Relaxed point defects in BeSiN2 (P-4m2)

Each is one defect in a periodic cell, named by the atoms that it adds and removes. Nearby atoms may have rearranged, and its site needn't be the most stable one. Unless it was free, the lattice is the bulk crystal's, which may come from another functional.

One interstitial F atom (Be22FN44Si22, charge +1), loosely relaxed in r2SCAN:
89
Lattice="-8.6054 0 4.0239 0 -5.7369 -8.0479 -2.8685 -8.6054 4.0239" pbc="T T T"
Si -1.426 -7.29 -6.014
Si -1.519 -10.015 -5.89
N -1.416 -5.78 -5.069
N -4.324 -8.586 -5.036
N -4.303 -5.732 -5.045
N -1.524 -8.614 -4.882
Be -2.895 -11.371 -3.989
Be -5.749 -8.602 -4.023
Be -2.925 -8.575 -3.953
Be -5.748 -5.727 -4.02
Be -2.866 -5.747 -4.033
F -8.664 -6.331 -3.074
N -5.732 -12.893 -3.001
N -2.873 -12.713 -3.009
N -5.752 -10.028 -2.961
N -2.886 -9.987 -2.964
N -5.773 -7.187 -3.008
N -2.897 -7.14 -2.981
N -5.744 -4.308 -2.998
N -2.875 -4.313 -3.016
N -8.594 -8.258 -2.799
N -8.599 -9.771 -2.727
Si -1.439 -4.303 -2.055
Si -7.156 -12.898 -1.999
Si -4.296 -12.894 -2.004
Si -4.301 -10.025 -1.969
Si -7.168 -7.313 -1.974
Si -4.327 -7.157 -1.992
Si -1.452 -7.163 -2.008
Si -7.182 -4.295 -2.013
Si -4.307 -4.299 -2.009
Si -7.088 -10.04 -1.848
N -7.213 -5.79 -1.059
N -1.431 -2.863 -1.068
N -10.043 -11.469 -0.982
N -7.166 -11.499 -0.962
N -4.314 -11.47 -0.982
N -4.302 -8.584 -0.984
N -4.313 -5.722 -1.005
N -1.426 -5.709 -1.01
N -4.286 -2.867 -1.008
N -7.09 -8.633 -0.846
Be -8.61 -11.481 0.041
Be -5.722 -11.481 0.04
Be -2.864 -8.572 0.003
Be -8.613 -5.761 -0.017
Be -5.756 -5.735 -0.026
Be -2.869 -5.703 0.004
Be -5.726 -2.855 -0.012
Be -2.851 -2.865 -0.006
Be -8.612 -8.618 0.086
Be -5.695 -8.59 0.074
N -5.723 -10.034 1.046
N -2.857 -10.012 1.006
N -8.613 -7.162 1.039
N -5.742 -7.127 1.019
N -2.864 -7.122 1.008
N -8.606 -4.308 0.988
N -5.734 -4.294 0.983
N -2.855 -4.277 1.042
N -5.714 -1.402 1.001
N -2.83 -1.443 1.005
N -8.607 -10.049 1.054
Si -10.046 -10.03 2.041
Si -7.16 -10.034 2.032
Si -4.286 -9.998 2
Si -7.167 -7.162 2.012
Si -4.313 -7.104 1.987
Si -7.162 -4.299 1.957
Si -4.32 -4.271 2.006
Si -7.154 -1.391 1.978
Si -4.285 -1.423 2.006
N -7.152 -2.859 2.942
N -10.034 -11.473 3.03
N -10.033 -8.583 3.027
N -7.156 -8.587 3.018
N -4.3 -8.536 2.971
N -7.174 -5.705 3.008
N -4.314 -5.689 3.013
Be -8.592 -2.919 3.735
Be -2.869 -8.22 3.847
Be -8.596 -5.828 3.907
Be -11.471 -11.465 4.024
Be -8.589 -8.587 4.011
Be -5.714 -8.581 4.026
Be -5.74 -5.711 4.044
N -8.585 -7.089 5.03
Si -10.027 -7.115 6.007
N -10.027 -8.547 6.993

One interstitial F atom (Be22FN44Si22, charge +3), loosely relaxed in r2SCAN:
89
Lattice="-8.6054 0 4.0239 0 -5.7369 -8.0479 -2.8685 -8.6054 4.0239" pbc="T T T"
Si -1.49 -9.959 -5.968
Si -1.446 -7.221 -5.978
N -4.289 -5.713 -5.053
N -4.302 -8.586 -5.047
N -1.399 -5.741 -5.039
N -1.521 -8.606 -4.889
Be -2.848 -11.438 -4.267
Be -2.935 -8.36 -4.141
Be -5.732 -8.598 -4.024
Be -5.732 -5.723 -4.026
Be -2.874 -5.714 -4.03
N -5.688 -12.894 -3.011
N -5.722 -10.037 -2.978
N -5.75 -7.176 -3.006
N -2.887 -7.184 -3.001
F -8.641 -5.748 -3.043
N -5.747 -4.299 -3.004
N -2.882 -4.331 -3.006
N -2.848 -12.157 -2.792
N -2.851 -10.59 -2.764
N -8.585 -9.49 -2.779
N -8.585 -7.932 -2.798
Si -1.43 -4.322 -2.051
Si -7.14 -12.886 -2.031
Si -4.311 -7.176 -2
Si -4.297 -4.312 -2.002
Si -4.329 -12.846 -1.932
Si -4.355 -10.107 -1.893
Si -7.092 -9.981 -1.899
Si -7.109 -7.243 -1.929
Si -7.103 -4.238 -1.928
N -9.992 -11.45 -1.087
N -1.417 -2.876 -1.074
N -7.2 -11.462 -1.028
N -4.259 -8.623 -1.023
N -1.415 -5.75 -1.031
N -7.194 -5.741 -1.034
N -4.3 -5.745 -1.012
N -4.261 -2.878 -1.009
N -4.383 -11.488 -0.866
N -7.077 -8.606 -0.865
Be -8.6 -11.476 0.007
Be -2.844 -8.608 -0.017
Be -8.592 -5.748 0.01
Be -5.721 -5.732 -0.008
Be -2.853 -5.722 -0.019
Be -5.649 -2.877 0.037
Be -2.833 -2.86 -0.024
Be -5.78 -11.49 0.06
Be -8.594 -8.622 0.085
Be -5.691 -8.611 0.058
Be -8.584 -2.885 0.054
N -8.595 -10.067 1.049
N -5.738 -10.049 1.016
N -2.84 -10.035 0.992
N -8.594 -7.177 1.025
N -5.722 -7.151 0.988
N -2.844 -7.153 0.971
N -8.589 -4.325 1.01
N -5.705 -4.312 1.004
N -2.839 -4.275 1.008
N -5.676 -1.412 0.983
N -2.814 -1.427 1.01
Si -4.297 -10.058 1.943
Si -4.294 -7.139 1.936
Si -7.116 -1.438 1.932
Si -7.141 -10.05 2.029
Si -10.038 -7.199 1.987
Si -7.138 -7.184 1.987
Si -7.141 -4.313 1.971
Si -4.292 -4.282 1.982
Si -4.275 -1.398 1.987
Si -9.944 -10.114 2.128
N -4.304 -8.594 2.906
N -7.129 -2.863 2.948
N -10.037 -8.624 2.99
N -7.133 -8.601 3.004
N -7.144 -5.734 2.997
N -4.286 -5.723 2.963
N -9.93 -11.488 3.161
Be -2.845 -8.587 3.56
Be -8.574 -5.967 3.8
Be -8.578 -2.898 3.759
Be -8.551 -8.615 3.988
Be -5.691 -8.593 4.012
Be -5.711 -5.729 4.024
N -8.557 -7.125 4.98
Si -9.999 -7.132 5.939
N -9.984 -8.578 6.931

One interstitial F atom (Be22FN44Si22, atomic moments summing to 0.7 μB), loosely relaxed in r2SCAN:
89
Lattice="-8.6054 0 4.0239 0 -5.7369 -8.0479 -2.8685 -8.6054 4.0239" pbc="T T T"
Si -1.447 -7.163 -6.021
N -4.297 -8.595 -5.042
N -1.441 -8.595 -5.019
N -4.346 -5.72 -5.022
N -1.441 -5.722 -5.033
Be -2.894 -11.458 -4.024
Be -5.696 -8.605 -4.012
Be -2.866 -8.592 -4.011
Be -2.842 -5.72 -3.999
Be -5.456 -5.719 -3.748
F -7 -5.699 -3.606
N -5.765 -12.902 -3.005
N -2.928 -12.843 -3.007
N -5.734 -10.04 -3.012
N -2.876 -10.018 -3.007
N -8.654 -7.202 -3.003
N -2.843 -7.155 -2.991
N -2.835 -4.282 -2.997
N -5.612 -7.261 -2.934
N -5.602 -4.166 -2.931
Si -7.154 -4.296 -2.063
Si -7.192 -12.884 -2.007
Si -4.329 -12.89 -2.011
Si -10.031 -10.014 -2.004
Si -7.167 -10.021 -2.017
Si -4.306 -10.035 -2.005
Si -7.153 -7.152 -2.048
Si -1.403 -4.284 -2.016
Si -4.24 -7.188 -1.944
Si -4.23 -4.241 -1.949
N -10.037 -11.471 -1.021
N -7.173 -11.454 -1.02
N -4.327 -11.469 -1.013
N -7.174 -8.588 -1.028
N -4.284 -8.623 -0.977
N -7.161 -5.719 -1.035
N -4.279 -5.708 -1.003
N -1.414 -5.713 -1.013
N -4.261 -2.814 -0.968
N -1.428 -2.849 -1.021
Be -5.743 -11.458 0.001
Be -2.885 -11.497 -0.047
Be -8.568 -11.442 0.013
Be -8.601 -8.584 -0.003
Be -5.751 -8.596 -0.008
Be -2.877 -8.61 -0.014
Be -8.588 -5.722 -0.016
Be -5.742 -5.717 -0.016
Be -2.868 -5.684 -0.02
Be -5.724 -2.863 -0.02
Be -2.849 -2.823 0.022
N -2.921 -10.079 0.946
N -2.921 -7.114 0.944
N -8.61 -10.007 1.017
N -5.765 -10.03 1.005
N -8.599 -7.15 1.008
N -5.757 -7.151 0.994
N -8.584 -4.293 1.005
N -5.727 -4.285 1.005
N -2.854 -4.275 1.017
N -5.732 -1.429 0.993
N -2.882 -1.404 1.035
Si -7.205 -1.513 1.886
Si -10.045 -10.024 2.01
Si -7.181 -10.013 2.019
Si -4.331 -10.032 1.99
Si -10.016 -7.151 2.016
Si -7.174 -7.151 2.004
Si -4.332 -7.149 1.988
Si -7.155 -4.295 2.004
Si -4.294 -4.287 2.004
Si -4.318 -1.425 2.019
N -10.04 -11.467 2.99
N -10.038 -8.589 3.013
N -7.189 -8.578 3.007
N -4.378 -8.59 2.98
N -7.162 -5.719 3.004
N -4.31 -5.723 2.995
N -7.161 -2.846 2.999
Be -8.608 -8.588 4.012
Be -5.768 -8.587 4.022
Be -2.954 -8.593 3.997
Be -8.587 -5.704 4.012
Be -5.739 -5.729 4.026
Be -8.618 -2.851 4.023
N -8.604 -7.143 5.016
N -8.602 -4.289 5.036
Si -10.076 -7.068 5.913
N -10.415 -8.595 6.601

One interstitial F atom (Be22FN44Si22, charge +2, atomic moments summing to 0.8 μB), loosely relaxed in r2SCAN:
89
Lattice="-8.6054 0 4.0239 0 -5.7369 -8.0479 -2.8685 -8.6054 4.0239" pbc="T T T"
Si -1.455 -7.263 -5.976
Si -1.514 -9.988 -5.914
N -4.322 -8.59 -5.031
N -1.425 -5.772 -5.028
N -4.311 -5.727 -5.039
N -1.533 -8.612 -4.88
Be -2.891 -11.386 -4.088
Be -5.748 -8.601 -4.021
Be -2.929 -8.586 -3.969
Be -5.747 -5.728 -4.014
Be -2.886 -5.749 -4.01
F -8.722 -6.104 -3.078
N -5.725 -12.9 -2.992
N -2.886 -10.06 -2.958
N -5.75 -10.033 -2.967
N -5.767 -7.185 -2.997
N -2.899 -7.165 -2.978
N -5.742 -4.308 -2.989
N -2.874 -4.313 -3.008
N -2.869 -12.637 -2.902
N -8.592 -8.093 -2.776
N -8.597 -9.639 -2.737
Si -7.165 -12.899 -2.006
Si -4.313 -10.041 -1.965
Si -4.321 -7.166 -1.986
Si -1.452 -7.178 -2.016
Si -4.295 -4.301 -2
Si -1.433 -4.304 -2.044
Si -4.356 -12.897 -1.93
Si -7.093 -10.023 -1.866
Si -7.131 -7.296 -1.933
Si -7.118 -4.297 -1.943
N -1.423 -2.864 -1.054
N -10.034 -11.463 -1.016
N -7.188 -11.489 -0.985
N -4.326 -11.469 -0.957
N -4.296 -8.6 -0.991
N -7.209 -5.783 -1.036
N -4.308 -5.726 -1.004
N -1.424 -5.722 -1.015
N -4.284 -2.87 -1.003
N -7.082 -8.635 -0.846
Be -8.612 -11.478 0.036
Be -5.745 -11.479 0.047
Be -2.862 -8.588 -0.006
Be -8.614 -5.759 0.009
Be -5.737 -5.736 -0.006
Be -2.865 -5.706 -0.001
Be -8.602 -2.866 0.018
Be -5.708 -2.859 0.008
Be -2.851 -2.86 -0.003
Be -8.611 -8.622 0.09
Be -5.696 -8.605 0.067
N -5.733 -10.043 1.039
N -2.858 -10.021 1.004
N -8.611 -7.17 1.038
N -5.744 -7.137 1.004
N -2.864 -7.131 0.99
N -8.602 -4.31 1
N -5.732 -4.299 0.996
N -2.855 -4.275 1.035
N -5.709 -1.407 1.002
N -2.832 -1.435 1.017
N -8.607 -10.056 1.053
Si -10.035 -10.047 2.044
Si -7.161 -10.042 2.032
Si -4.296 -10.026 1.98
Si -7.162 -7.174 2.002
Si -4.318 -7.109 1.954
Si -7.162 -4.301 1.973
Si -4.314 -4.271 2.004
Si -7.151 -1.413 1.965
Si -4.287 -1.421 2.013
N -4.317 -8.546 2.928
N -10.035 -8.6 3.017
N -7.152 -8.595 3.014
N -7.168 -5.72 3.006
N -4.306 -5.706 2.999
N -7.159 -2.858 2.96
N -10.024 -11.473 3.055
Be -2.873 -8.346 3.66
Be -8.592 -5.913 3.845
Be -8.593 -2.905 3.782
Be -8.584 -8.608 4
Be -5.718 -8.589 4.024
Be -5.736 -5.72 4.043
N -8.582 -7.099 5.011
Si -10.025 -7.112 5.971
N -10.018 -8.548 6.965

One interstitial F atom (Be42FN84Si42, charge -1), relaxed in r2SCAN:
169
Lattice="2.8685 8.6054 8.0479 8.6054 -2.8685 -8.0479 0 11.4738 -4.0239" pbc="T T T"
N 8.518 7.054 -11.04
N 7.16 8.604 -9.064
N 7.15 5.72 -9.038
Be 8.603 5.735 -8.051
Be 5.736 8.603 -8.051
Be 8.603 11.477 -8.054
Be 8.581 0.018 -8.048
Be 8.605 2.87 -8.05
Be 8.613 8.606 -8.035
N 8.518 -1.32 -7.017
N 8.602 1.453 -7.035
N 5.736 4.298 -7.032
N 8.601 4.301 -7.035
N 5.735 7.167 -7.035
N 8.598 7.165 -7.028
N 5.738 10.04 -7.037
N 8.6 10.049 -7.03
N 8.603 12.911 -7.038
Si 7.144 -1.416 -6.023
Si 7.172 1.434 -6.033
Si 7.17 4.304 -6.037
Si 4.303 7.169 -6.039
Si 7.168 7.171 -6.037
Si 10.036 7.171 -6.042
Si 4.3 10.036 -6.047
Si 7.169 10.043 -6.039
Si 10.038 10.045 -6.045
Si 7.171 12.91 -6.041
Si 10.038 12.908 -6.044
N 4.314 8.601 -5.05
N 10.033 8.611 -5.051
N 4.31 11.473 -5.054
N 10.027 14.339 -5.053
N 7.15 0.015 -5.017
N 4.309 2.87 -5.047
N 7.167 2.872 -5.04
N 4.303 5.735 -5.041
N 7.164 5.738 -5.04
N 10.028 5.737 -5.045
N 7.169 8.608 -5.043
N 7.171 11.478 -5.042
N 10.038 11.476 -5.043
Be 5.733 0.007 -4.019
Be 5.737 2.871 -4.027
Be 8.601 2.869 -4.03
Be 2.868 5.734 -4.025
Be 5.734 5.738 -4.026
Be 8.598 5.738 -4.029
Be 2.891 8.585 -4.022
Be 5.739 8.608 -4.025
Be 8.602 8.608 -4.032
Be 2.885 11.471 -4.023
Be 5.74 11.474 -4.022
Be 8.606 11.477 -4.029
Be 8.602 14.344 -4.028
F 1.435 11.472 -3.147
N 5.737 1.441 -3.012
N 2.887 1.455 -3.049
N 2.868 4.303 -3.016
N 5.734 4.306 -3.014
N 8.597 4.303 -3.017
N 2.868 7.149 -3.009
N 5.733 7.171 -3.01
N 8.597 7.174 -3.019
N 2.956 9.922 -2.99
N 5.758 10.038 -3.007
N 8.611 10.043 -3.017
N 5.758 12.909 -3.007
N 8.614 12.908 -3.011
N 2.955 13.023 -2.991
N 8.585 15.772 -3.011
Si 4.298 1.438 -2.023
Si 1.433 4.3 -2.015
Si 4.3 4.304 -2.018
Si 7.168 4.303 -2.017
Si 10.037 4.299 -2.026
Si 1.434 7.173 -2.011
Si 4.299 7.17 -2.008
Si 7.168 7.173 -2.016
Si 10.037 7.174 -2.027
Si 4.33 10.019 -1.996
Si 7.183 10.039 -2.013
Si 10.043 10.04 -2.019
Si 1.434 10.054 -2.027
Si 1.434 12.891 -2.027
Si 4.33 12.926 -1.997
Si 7.183 12.907 -2.012
Si 10.045 12.907 -2.009
Si 7.16 15.77 -2.015
Si 10.012 15.756 -1.999
N 1.428 -0.001 -1.235
N 1.432 2.861 -1.034
N 4.311 2.872 -1.028
N 7.168 2.87 -1.02
N 1.433 5.734 -1.016
N 4.301 5.733 -1.016
N 7.163 5.737 -1.019
N 10.026 5.737 -1.033
N 1.434 8.6 -1.011
N 4.323 8.588 -0.989
N 7.173 8.604 -1.015
N 10.027 8.608 -1.03
N 4.314 11.473 -1.014
N 7.18 11.472 -1.013
N 10.039 11.47 -1.016
N 1.433 14.345 -1.013
N 7.172 14.339 -1.012
N 4.323 14.356 -0.991
N 7.169 17.203 -1.02
N 1.434 11.472 -0.914
Be 2.888 2.887 0.001
Be 5.736 2.866 -0.002
Be 2.865 5.739 0
Be 5.731 5.733 0
Be 8.599 5.735 -0.001
Be 11.459 5.737 -0.007
Be 2.867 8.603 -0.001
Be 5.741 8.596 0.008
Be 8.604 8.602 -0.001
Be 2.859 11.474 0.014
Be 5.74 11.473 0
Be 8.609 11.47 0
Be 2.868 14.344 -0.005
Be 5.742 14.347 0.006
Be 8.601 14.334 0.006
Be 5.744 17.199 -0.011
N 2.864 4.322 1.014
N 5.727 4.299 1.014
N 2.863 7.169 1.017
N 5.73 7.164 1.019
N 8.585 7.17 1.014
N 2.871 10.033 1.023
N 5.74 10.037 1.017
N 8.608 10.038 1.014
N 2.873 12.916 1.019
N 5.74 12.908 1.014
N 2.866 15.776 1.01
N 5.74 15.774 1.014
N 5.755 18.624 0.977
Si 4.299 18.627 1.941
Si 1.43 4.297 2.01
Si 4.294 4.3 2.015
Si 1.428 7.17 2.01
Si 4.295 7.17 2.013
Si 7.162 7.167 2.012
Si 4.303 10.039 2.012
Si 7.174 10.036 2.01
Si 4.304 12.913 2.008
Si 7.172 12.908 2.009
Si 4.301 15.778 2.009
N 1.425 5.735 3.003
N 4.3 5.735 3.007
N 4.302 8.605 3.009
N 7.173 8.604 3.005
N 4.305 11.478 3.003
N 4.305 14.344 3.007
N 4.303 17.217 2.991
Be 2.854 5.727 4.009
Be 2.855 8.605 4.011
Be 5.744 8.604 4.014
Be 2.858 11.485 4.005
Be 5.746 11.483 4.009
Be 2.869 14.34 4.02
Be 2.846 17.192 4.024
N 2.844 7.15 4.998
N 2.844 10.061 4.996
N 2.868 12.909 5.03
N 2.869 15.755 5.037
Si 4.299 10.056 5.964
